Relaxed structures from a DFT study of AlCl3 adsorbed on fluorinated monoclinic ZrO2(-111), with 18.0 F per nm²

They can include metastable forms and reference structures, such as a clean host or a free molecule. Learned potentials proposed many of the starting structures, and made any amorphous part.

A slab (AlCl3F48O48Zr36), relaxed in r2SCAN+rVV10 with the first 48 atoms held:
136
Lattice="11.9703 0 0 -4.9808 11.1149 0 0 0 32" pbc="T T F"
F 9.416 1.998 5.005
F 3.769 5.708 5.004
F -1.879 9.416 5
F 6.556 1.361 5.582
F 0.907 5.067 5.582
F 7.224 8.771 5.582
F 2.499 2.95 5.812
F 8.819 6.657 5.812
F 3.168 10.36 5.813
F -0.054 2.424 5.918
F 6.268 6.127 5.92
F 0.618 9.832 5.919
F 1.662 0.015 6.116
F 7.983 3.722 6.116
F 2.332 7.427 6.116
F 10.669 0.321 6.457
F 5.018 4.027 6.457
F -0.633 7.733 6.457
Zr 9.733 2.516 6.792
Zr 4.082 6.221 6.792
Zr -1.568 9.925 6.79
O 4.276 0.652 6.855
O -1.375 4.358 6.854
O 4.945 8.062 6.856
Zr 6.382 0.217 7.083
Zr 0.731 3.923 7.081
Zr 7.05 7.628 7.082
Zr 3.832 2.529 7.253
Zr -1.818 6.235 7.253
Zr 4.502 9.94 7.253
F 8.421 0.907 7.529
F 2.77 4.612 7.528
F -2.88 8.319 7.529
Zr 0.495 0.382 7.725
Zr 6.815 4.087 7.724
Zr 1.165 7.793 7.724
F 1.828 2.098 7.913
F 8.149 5.802 7.914
F 2.499 9.507 7.915
O 5.924 2.207 7.965
O 0.273 5.912 7.965
O 6.593 9.617 7.966
O -0.662 2.122 8.224
O 5.658 5.827 8.225
O 0.008 9.533 8.225
O 8.57 3.279 8.473
O 2.92 6.984 8.473
O -2.73 10.69 8.473
O 3.855 2.961 9.194
O -1.801 6.673 9.194
O 4.522 10.378 9.218
O 6.67 0.243 9.54
O 1.002 3.939 9.498
O 7.319 7.661 9.52
O 0.223 0.29 9.845
O 6.546 3.99 9.837
O 0.894 7.704 9.835
Zr 5.562 2.018 10.13
Zr -0.092 5.72 10.117
Zr 6.211 9.444 10.163
O 4.251 0.466 10.308
Zr -0.284 2.364 10.332
O -1.405 4.168 10.286
Zr 6.035 6.071 10.317
O 4.918 7.871 10.325
Zr 0.393 9.779 10.339
Zr 8.609 3.546 10.542
O 4.073 5.437 10.544
Zr 2.949 7.232 10.53
Zr -2.691 10.953 10.545
O 9.724 1.74 10.573
O -1.572 9.15 10.568
Zr 2.771 3.884 10.738
Zr -2.875 7.59 10.741
Zr 8.446 0.173 10.802
O 1.783 1.913 11.03
O 8.076 5.62 11.038
O 2.466 9.301 11.043
O 1.663 5.654 11.339
O 7.33 1.96 11.397
O -3.969 9.374 11.372
O 4.477 2.944 11.67
O -1.167 6.627 11.671
O 5.137 10.334 11.76
O -0.243 2.669 12.392
O 6.037 6.324 12.403
O 0.445 10.071 12.395
O 9.006 3.836 12.639
O 3.319 7.394 12.644
O 2.643 0.083 12.675
F 0.16 0.148 12.937
O 2.405 3.716 12.897
O -3.235 7.382 12.871
F 0.858 7.515 12.941
F 6.499 3.825 12.967
O 3.066 11.094 12.964
Zr 1.507 1.838 13.132
Zr 2.179 9.229 13.124
Zr 7.838 5.531 13.153
F 5.518 1.317 13.345
F -0.081 4.996 13.363
F 6.294 8.651 13.364
Zr 4.479 3.361 13.625
Zr -1.139 7.055 13.617
Zr 7.586 1.987 13.765
Zr 1.963 5.694 13.809
Zr -3.63 9.385 13.76
Zr 5.217 10.793 13.767
O -1.519 8.944 13.917
O 9.692 1.567 13.962
O 4.079 5.251 14.034
Zr 4.914 7.077 14.003
Zr -1.412 3.403 14.087
Zr -0.716 10.808 14.133
F 4.041 9.133 14.244
F 3.271 1.883 14.433
F -2.35 5.587 14.438
F 0.322 2.151 14.744
F 6.643 5.97 14.763
F 1.038 9.585 14.754
F 8.38 3.488 14.936
F 0.249 6.658 15.044
F 2.827 7.152 15.001
F 6.795 10.282 14.995
F -2.742 10.783 15.021
F 5.788 3.022 15.077
F 8.273 8.164 15.233
F 7.261 0.922 15.274
F 1.812 4.519 15.29
F 4.644 0.248 15.89
F -1.078 3.904 15.872
F 5.355 7.843 15.904
Cl 4.509 10.805 16.485
Al 5.148 8.872 17.362
Cl 7.014 9.037 18.262
Cl 3.535 8.007 18.358

A slab (AlCl3F48O48Zr36), relaxed in r2SCAN+rVV10 with the first 48 atoms held:
136
Lattice="11.9703 0 0 -4.9808 11.1149 0 0 0 32" pbc="T T F"
F 9.416 1.998 5.005
F 3.769 5.708 5.004
F -1.879 9.416 5
F 6.556 1.361 5.582
F 0.907 5.067 5.582
F 7.224 8.771 5.582
F 2.499 2.95 5.812
F 8.819 6.657 5.812
F 3.168 10.36 5.813
F -0.054 2.424 5.918
F 6.268 6.127 5.92
F 0.618 9.832 5.919
F 1.662 0.015 6.116
F 7.983 3.722 6.116
F 2.332 7.427 6.116
F 10.669 0.321 6.457
F 5.018 4.027 6.457
F -0.633 7.733 6.457
Zr 9.733 2.516 6.792
Zr 4.082 6.221 6.792
Zr -1.568 9.925 6.79
O 4.276 0.652 6.855
O -1.375 4.358 6.854
O 4.945 8.062 6.856
Zr 6.382 0.217 7.083
Zr 0.731 3.923 7.081
Zr 7.05 7.628 7.082
Zr 3.832 2.529 7.253
Zr -1.818 6.235 7.253
Zr 4.502 9.94 7.253
F 8.421 0.907 7.529
F 2.77 4.612 7.528
F -2.88 8.319 7.529
Zr 0.495 0.382 7.725
Zr 6.815 4.087 7.724
Zr 1.165 7.793 7.724
F 1.828 2.098 7.913
F 8.149 5.802 7.914
F 2.499 9.507 7.915
O 5.924 2.207 7.965
O 0.273 5.912 7.965
O 6.593 9.617 7.966
O -0.662 2.122 8.224
O 5.658 5.827 8.225
O 0.008 9.533 8.225
O 8.57 3.279 8.473
O 2.92 6.984 8.473
O -2.73 10.69 8.473
O 3.859 2.978 9.208
O -1.808 6.695 9.216
O 4.514 10.369 9.187
O 6.676 0.228 9.513
O 0.999 3.99 9.528
O 7.324 7.606 9.512
O 0.222 0.315 9.828
O 6.543 3.986 9.842
O 0.902 7.697 9.841
Zr 5.556 2.003 10.148
Zr 6.267 9.431 10.105
Zr -0.152 5.752 10.159
O 4.274 0.454 10.26
Zr -0.286 2.383 10.328
O -1.428 4.173 10.265
Zr 6.048 6.061 10.323
O 4.939 7.868 10.317
Zr 0.404 9.761 10.346
Zr 8.601 3.518 10.537
Zr 2.985 7.271 10.502
Zr -2.689 10.951 10.55
O 9.725 1.733 10.574
O 4.079 5.445 10.583
O -1.538 9.138 10.584
Zr 2.779 3.87 10.74
Zr 8.426 0.151 10.753
Zr -2.87 7.606 10.811
O 1.756 1.959 10.995
O 8.074 5.596 11.079
O 2.488 9.281 11.081
O -3.938 9.381 11.214
O 7.325 1.914 11.379
O 1.675 5.691 11.386
O 5.171 10.374 11.624
O 4.45 2.923 11.732
O -1.254 6.577 11.762
O -0.21 2.772 12.397
O 0.485 10.048 12.399
O 6.068 6.353 12.452
O 2.794 0.3 12.554
O 9 3.719 12.64
O 3.373 7.384 12.656
F 0.201 0.194 12.933
F 6.49 3.79 12.882
O 2.42 3.757 12.969
O 8.584 7.356 13.046
F 0.75 7.535 12.957
O 3.14 11.038 12.957
Zr 1.538 1.837 13.112
F 6.335 8.815 13.146
Zr 7.871 5.409 13.163
Zr 2.178 9.185 13.233
F 5.593 1.275 13.357
Zr 2.083 5.818 13.499
F 0.037 5.138 13.622
Zr 5.243 10.775 13.554
Zr 4.53 3.377 13.695
O -1.712 9.053 13.723
Zr 7.651 1.932 13.799
Zr -1.242 7.143 13.787
O 9.791 1.537 13.997
O 4.06 5.314 14.018
Zr -0.785 10.824 13.995
Zr -1.352 3.396 14.107
Zr 5.103 7.07 14.055
F 3.314 1.862 14.399
F -2.336 5.468 14.391
Zr -3.814 9.035 14.357
F 4.184 9.139 14.391
F 6.585 5.581 14.747
F 0.438 2.267 14.766
F 2.343 7.501 14.759
F 0.996 9.714 14.76
F -2.997 10.806 14.901
F 6.014 2.887 14.998
F 8.45 3.437 14.957
F 6.537 10.339 15.104
F 7.547 0.796 15.317
F 6.63 7.897 15.274
F -0.186 7.062 15.371
F 1.849 5.135 15.498
F -2.859 7.839 15.569
F 4.379 0.109 15.845
F -1.048 3.874 15.915
Cl 4.386 6.789 16.667
Cl 3.838 3.4 16.803
Al 2.819 5.25 16.964
Cl 1.651 5.694 18.608

A slab (AlCl3F48O48Zr36), relaxed in r2SCAN+rVV10 with the first 48 atoms held:
136
Lattice="11.9703 0 0 -4.9808 11.1149 0 0 0 32" pbc="T T F"
F 9.416 1.998 5.005
F 3.769 5.708 5.004
F -1.879 9.416 5
F 6.556 1.361 5.582
F 0.907 5.067 5.582
F 7.224 8.771 5.582
F 2.499 2.95 5.812
F 8.819 6.657 5.812
F 3.168 10.36 5.813
F -0.054 2.424 5.918
F 6.268 6.127 5.92
F 0.618 9.832 5.919
F 1.662 0.015 6.116
F 7.983 3.722 6.116
F 2.332 7.427 6.116
F 10.669 0.321 6.457
F 5.018 4.027 6.457
F -0.633 7.733 6.457
Zr 9.733 2.516 6.792
Zr 4.082 6.221 6.792
Zr -1.568 9.925 6.79
O 4.276 0.652 6.855
O -1.375 4.358 6.854
O 4.945 8.062 6.856
Zr 6.382 0.217 7.083
Zr 0.731 3.923 7.081
Zr 7.05 7.628 7.082
Zr 3.832 2.529 7.253
Zr -1.818 6.235 7.253
Zr 4.502 9.94 7.253
F 8.421 0.907 7.529
F 2.77 4.612 7.528
F -2.88 8.319 7.529
Zr 0.495 0.382 7.725
Zr 6.815 4.087 7.724
Zr 1.165 7.793 7.724
F 1.828 2.098 7.913
F 8.149 5.802 7.914
F 2.499 9.507 7.915
O 5.924 2.207 7.965
O 0.273 5.912 7.965
O 6.593 9.617 7.966
O -0.662 2.122 8.224
O 5.658 5.827 8.225
O 0.008 9.533 8.225
O 8.57 3.279 8.473
O 2.92 6.984 8.473
O -2.73 10.69 8.473
O 3.851 2.96 9.204
O -1.793 6.672 9.192
O 4.522 10.374 9.216
O 6.672 0.256 9.548
O 1.008 3.948 9.521
O 7.322 7.657 9.516
O 0.219 0.288 9.845
O 6.549 3.986 9.841
O 0.895 7.701 9.842
Zr 5.533 2.03 10.148
Zr -0.082 5.726 10.127
Zr 6.221 9.434 10.159
O 4.244 0.465 10.299
Zr -0.279 2.365 10.336
O -1.407 4.171 10.296
Zr 6.033 6.068 10.322
O 4.923 7.87 10.315
Zr 0.396 9.784 10.348
Zr 8.622 3.55 10.514
O 4.065 5.442 10.536
Zr 2.954 7.243 10.546
Zr -2.694 10.948 10.544
O 9.716 1.736 10.564
O -1.566 9.148 10.574
Zr -2.868 7.588 10.733
Zr 8.45 0.146 10.78
Zr 2.791 3.882 10.772
O 1.786 1.903 11.024
O 8.098 5.61 11.017
O 2.455 9.314 11.044
O 7.329 1.964 11.415
O 1.668 5.663 11.379
O -3.97 9.366 11.366
O 4.505 2.947 11.71
O -1.181 6.617 11.673
O 5.129 10.311 11.752
O -0.236 2.687 12.381
O 6.032 6.265 12.39
O 0.462 10.129 12.397
O 3.319 7.474 12.638
O 2.638 0.074 12.666
O 8.903 3.755 12.661
F 0.166 0.127 12.932
O 2.388 3.698 12.906
O -3.251 7.381 12.866
F 0.812 7.539 12.943
O 3.061 11.087 12.977
Zr 1.496 1.83 13.117
Zr 7.794 5.543 13.119
F 6.481 3.777 13.214
Zr 2.18 9.207 13.156
F -0.123 4.99 13.355
F 6.267 8.631 13.356
F 5.589 1.391 13.502
Zr 7.722 1.997 13.556
Zr -1.181 7.049 13.624
O 9.75 1.555 13.746
Zr 4.427 3.388 13.737
Zr 1.926 5.713 13.784
Zr -3.627 9.37 13.761
Zr 5.238 10.76 13.755
O -1.513 8.953 13.881
O 4 5.301 14.014
Zr -1.4 3.398 14.124
Zr 4.896 7.104 14.112
Zr -0.718 10.824 14.116
F 3.223 1.841 14.423
F -2.381 5.524 14.405
F 4.008 9.218 14.38
F 0.289 2.121 14.736
F 6.683 5.97 14.752
F 1.013 9.616 14.751
F 2.665 7.248 14.931
F 8.481 3.287 14.991
F 6.793 10.226 14.994
F -2.742 10.757 15.024
F 0.171 6.648 15.054
F -3.64 8.144 15.234
F 7.267 1 15.345
F 1.76 4.527 15.262
F 5.377 3.183 15.388
F 4.645 0.281 15.877
F -1.035 3.908 15.893
F 5.172 7.581 15.912
Cl 9.821 0.261 16.464
Al 7.732 0.66 17.048
Cl 1.942 9.976 17.71
Cl 7.516 2.417 18.128

A slab (AlCl3F48O48Zr36), relaxed in r2SCAN+rVV10 with the first 48 atoms held:
136
Lattice="11.9703 0 0 -4.9808 11.1149 0 0 0 32" pbc="T T F"
F 9.416 1.998 5.005
F 3.769 5.708 5.004
F -1.879 9.416 5
F 6.556 1.361 5.582
F 0.907 5.067 5.582
F 7.224 8.771 5.582
F 2.499 2.95 5.812
F 8.819 6.657 5.812
F 3.168 10.36 5.813
F -0.054 2.424 5.918
F 6.268 6.127 5.92
F 0.618 9.832 5.919
F 1.662 0.015 6.116
F 7.983 3.722 6.116
F 2.332 7.427 6.116
F 10.669 0.321 6.457
F 5.018 4.027 6.457
F -0.633 7.733 6.457
Zr 9.733 2.516 6.792
Zr 4.082 6.221 6.792
Zr -1.568 9.925 6.79
O 4.276 0.652 6.855
O -1.375 4.358 6.854
O 4.945 8.062 6.856
Zr 6.382 0.217 7.083
Zr 0.731 3.923 7.081
Zr 7.05 7.628 7.082
Zr 3.832 2.529 7.253
Zr -1.818 6.235 7.253
Zr 4.502 9.94 7.253
F 8.421 0.907 7.529
F 2.77 4.612 7.528
F -2.88 8.319 7.529
Zr 0.495 0.382 7.725
Zr 6.815 4.087 7.724
Zr 1.165 7.793 7.724
F 1.828 2.098 7.913
F 8.149 5.802 7.914
F 2.499 9.507 7.915
O 5.924 2.207 7.965
O 0.273 5.912 7.965
O 6.593 9.617 7.966
O -0.662 2.122 8.224
O 5.658 5.827 8.225
O 0.008 9.533 8.225
O 8.57 3.279 8.473
O 2.92 6.984 8.473
O -2.73 10.69 8.473
O 3.85 2.958 9.202
O -1.799 6.675 9.198
O 4.521 10.374 9.202
O 6.659 0.243 9.522
O 1.008 3.944 9.511
O 7.324 7.655 9.511
O 0.224 0.291 9.839
O 6.544 3.989 9.839
O 0.891 7.696 9.838
Zr 5.56 2.02 10.129
Zr -0.095 5.726 10.126
Zr 6.227 9.428 10.126
O 4.254 0.463 10.317
Zr -0.288 2.363 10.328
O -1.399 4.165 10.285
Zr 6.034 6.067 10.336
O 4.921 7.87 10.314
Zr 0.386 9.77 10.34
Zr 8.609 3.543 10.538
Zr 2.954 7.242 10.545
Zr -2.695 10.951 10.546
O 9.722 1.736 10.558
O 4.068 5.438 10.559
O -1.582 9.148 10.562
Zr -2.882 7.591 10.748
Zr 8.421 0.174 10.76
Zr 2.768 3.884 10.752
O 1.769 1.911 11.046
O 8.091 5.617 11.023
O 2.446 9.309 11.034
O 7.332 1.959 11.381
O 1.666 5.658 11.366
O -3.983 9.374 11.367
O 4.488 2.945 11.688
O -1.18 6.634 11.686
O 5.143 10.334 11.693
O -0.262 2.649 12.404
O 6.059 6.309 12.405
O 0.404 10.007 12.407
O 9.053 3.849 12.635
O 2.669 0.095 12.656
O 3.332 7.476 12.658
O 2.404 3.691 12.903
O -3.256 7.402 12.897
O 3.044 11.07 12.902
F 0.171 0.121 12.969
F 6.537 3.791 12.977
F 0.843 7.49 12.966
Zr 7.835 5.538 13.139
Zr 1.517 1.82 13.15
Zr 2.17 9.204 13.152
F 5.547 1.259 13.338
F 6.218 8.671 13.341
F -0.108 4.976 13.37
Zr 4.513 3.361 13.631
Zr -1.162 7.065 13.635
Zr 5.159 10.752 13.632
O 9.692 1.541 13.826
Zr 7.583 1.929 13.805
Zr 1.945 5.67 13.808
Zr -3.718 9.38 13.818
Zr -1.427 3.355 14.047
O 4.055 5.231 14.027
O -1.612 8.944 14.025
Zr 4.907 7.077 14.109
Zr -0.749 10.782 14.103
F 3.302 1.885 14.428
F -2.363 5.588 14.445
F 3.964 9.267 14.431
F 0.321 2.23 14.751
F 6.665 5.865 14.754
F 0.998 9.566 14.759
F 5.883 2.903 15.05
F 8.482 3.406 14.955
F 2.749 7.155 14.974
F 6.54 10.315 15.041
F -2.905 10.881 14.967
F 0.192 6.648 15.065
F 7.453 0.76 15.279
F 1.782 4.515 15.296
F 8.096 8.203 15.289
F 4.586 0.22 15.867
F -0.936 4.138 15.883
F 5.252 7.612 15.879
Cl 10.143 1.549 16.974
Al -1.241 3.53 17.572
Cl 9.143 4.751 18.188
Cl 0.599 3.64 18.544

A slab (F48O48Zr36), relaxed in r2SCAN+rVV10 with the first 48 atoms held:
132
Lattice="11.9703 0 0 -4.9808 11.1149 0 0 0 28" pbc="T T F"
F 9.416 1.998 5.005
F 3.769 5.708 5.004
F -1.879 9.416 5
F 6.556 1.361 5.582
F 0.907 5.067 5.582
F 7.224 8.771 5.582
F 2.499 2.95 5.812
F 8.819 6.657 5.812
F 3.168 10.36 5.813
F -0.054 2.424 5.918
F 6.268 6.127 5.92
F 0.618 9.832 5.919
F 1.662 0.015 6.116
F 7.983 3.722 6.116
F 2.332 7.427 6.116
F 10.669 0.321 6.457
F 5.018 4.027 6.457
F -0.633 7.733 6.457
Zr 9.733 2.516 6.792
Zr 4.082 6.221 6.792
Zr -1.568 9.925 6.79
O 4.276 0.652 6.855
O -1.375 4.358 6.854
O 4.945 8.062 6.856
Zr 6.382 0.217 7.083
Zr 0.731 3.923 7.081
Zr 7.05 7.628 7.082
Zr 3.832 2.529 7.253
Zr -1.818 6.235 7.253
Zr 4.502 9.94 7.253
F 8.421 0.907 7.529
F 2.77 4.612 7.528
F -2.88 8.319 7.529
Zr 0.495 0.382 7.725
Zr 6.815 4.087 7.724
Zr 1.165 7.793 7.724
F 1.828 2.098 7.913
F 8.149 5.802 7.914
F 2.499 9.507 7.915
O 5.924 2.207 7.965
O 0.273 5.912 7.965
O 6.593 9.617 7.966
O -0.662 2.122 8.224
O 5.658 5.827 8.225
O 0.008 9.533 8.225
O 8.57 3.279 8.473
O 2.92 6.984 8.473
O -2.73 10.69 8.473
O 3.855 2.976 9.196
O -1.808 6.691 9.22
O 4.517 10.376 9.185
O 6.67 0.235 9.5
O 0.995 3.965 9.512
O 7.315 7.598 9.495
O 0.215 0.307 9.827
O 6.558 4.003 9.843
O 0.894 7.695 9.84
Zr 5.554 2.008 10.121
Zr -0.105 5.737 10.143
Zr 6.248 9.419 10.102
O 4.271 0.447 10.27
Zr -0.279 2.367 10.33
O -1.407 4.184 10.312
Zr 6.043 6.061 10.327
O 4.927 7.862 10.327
Zr 0.392 9.765 10.328
Zr 8.609 3.538 10.543
Zr 2.963 7.237 10.535
O 9.719 1.744 10.557
O 4.081 5.439 10.576
O -1.549 9.134 10.592
Zr -2.696 10.944 10.55
Zr 8.426 0.178 10.729
Zr 2.763 3.879 10.752
Zr -2.891 7.607 10.786
O 1.765 1.925 11.009
O 2.462 9.308 11.039
O 8.095 5.623 11.11
O -3.95 9.361 11.184
O 7.319 1.941 11.361
O 1.675 5.671 11.359
O 5.154 10.358 11.636
O 4.468 2.91 11.675
O -1.221 6.649 11.757
O -0.249 2.633 12.401
O 6.072 6.348 12.438
O 0.424 9.977 12.416
O 2.81 0.239 12.603
O 9.014 3.742 12.648
O 3.367 7.472 12.683
F 0.215 0.121 12.948
O 2.406 3.699 12.91
F 6.494 3.771 12.933
O 3.115 11.089 12.908
F 0.896 7.483 13.009
Zr 1.526 1.788 13.136
Zr 2.217 9.236 13.146
Zr 7.862 5.423 13.206
O 8.615 7.367 13.174
F 6.335 8.79 13.219
F 5.56 1.244 13.36
F -0.026 4.978 13.407
Zr 4.486 3.302 13.623
Zr 5.25 10.781 13.56
Zr -1.117 7.05 13.702
Zr 7.599 1.941 13.806
Zr 2.022 5.669 13.832
O 9.718 1.521 14.045
O 4.119 5.216 13.964
Zr 4.999 7.059 13.996
Zr -0.8 10.722 14.028
Zr -1.371 3.351 14.092
O -1.647 8.889 14.119
F -2.278 5.494 14.435
F 4.102 9.236 14.397
F 3.247 1.894 14.496
Zr -3.882 8.954 14.565
F 0.372 2.168 14.763
F 6.605 5.666 14.776
F 1.073 9.554 14.758
F 8.353 3.493 14.93
F -3.011 10.753 14.93
F 5.851 2.902 15.054
F 0.288 6.649 15.107
F 3.001 7.079 15.072
F 6.516 10.349 15.151
F 7.443 0.801 15.309
F 1.88 4.533 15.341
F 6.236 7.92 15.401
F 4.489 0.128 15.824
F -1.094 3.818 15.906
F -3.263 7.957 16.032
